Relaxed point defects in ZrSc4N4 (C2/m)

Each is one defect in a periodic cell, named by the atoms that it adds and removes. Nearby atoms may have rearranged, and its site needn't be the most stable one. Unless it was free, the lattice is the bulk crystal's, which may come from another functional.

One interstitial H atom (HN24Sc24Zr6), relaxed in r2SCAN with the lattice free:
55
Lattice="5.5466 0 0.0046 -2.7733 -4.8069 -0.0023 -7.4158 0 -26.2038" pbc="T T T"
N -3.718 -3.199 -24.888
N -6.491 -1.608 -24.891
Sc -5.52 -3.131 -23.576
Sc -2.747 -1.676 -23.574
Sc -5.658 0 -23.557
N -7.422 -3.215 -22.279
N -4.649 -1.592 -22.276
N -1.86 0 -22.268
Sc -3.611 0 -21.078
Sc -3.781 -3.109 -21.038
Sc -6.555 -1.699 -21.041
N -5.573 -3.201 -19.696
N -2.799 -1.607 -19.694
H -5.573 0 -19.696
Sc -4.591 -1.699 -18.352
Sc -1.817 -3.109 -18.35
Sc -1.987 0 -18.31
N -3.723 -3.215 -17.114
N -0.95 -1.592 -17.112
N -3.738 0 -17.12
Sc -5.625 -3.131 -15.816
Sc -2.851 -1.676 -15.814
Sc 0.059 0 -15.831
N -1.88 -3.199 -14.499
N -4.654 -1.608 -14.502
Zr -3.717 -3.089 -13.148
Zr -0.944 -1.719 -13.146
Zr -3.718 0 -13.148
N -0.008 -3.201 -11.79
N -2.781 -1.606 -11.792
Sc -1.812 -3.129 -10.472
Sc 0.961 -1.678 -10.469
Sc -1.952 0 -10.46
N -3.707 -3.21 -9.19
N -0.934 -1.597 -9.188
N 1.839 0 -9.179
Sc 0.068 0 -7.959
Sc -0.059 -3.134 -7.919
Sc -2.832 -1.674 -7.921
N -1.865 -3.199 -6.594
N 0.909 -1.608 -6.592
Sc 1.876 -3.134 -5.265
Sc -0.897 -1.674 -5.268
Sc 1.75 0 -5.225
N -0.022 -3.21 -3.999
N 2.751 -1.597 -3.996
N -0.021 0 -4.005
Sc -1.917 -3.129 -2.717
Sc 0.856 -1.678 -2.715
Sc 3.77 0 -2.724
N 1.825 -3.201 -1.394
N -0.948 -1.606 -1.396
Zr -0.012 -3.089 -0.041
Zr 2.761 -1.719 -0.039
Zr -0.011 0 -0.041
